Relaxed crystal structures

Nb4CoPt3 (Pmm2), relaxed in r2SCAN:
{"group": "Pmm2", "cell": {"a": 2.778, "b": 4.624, "c": 9.898}, "sites": [["Nb", "1a", 0, 0, 0], ["Nb", "1a", 0, 0, 0.4804], ["Nb", "1b", 0, 0.5, 0.1798], ["Nb", "1b", 0, 0.5, 0.6709], ["Co", "1c", 0.5, 0, 0.2354], ["Pt", "1c", 0.5, 0, 0.7435], ["Pt", "1d", 0.5, 0.5, 0.4158], ["Pt", "1d", 0.5, 0.5, 0.9188]]}
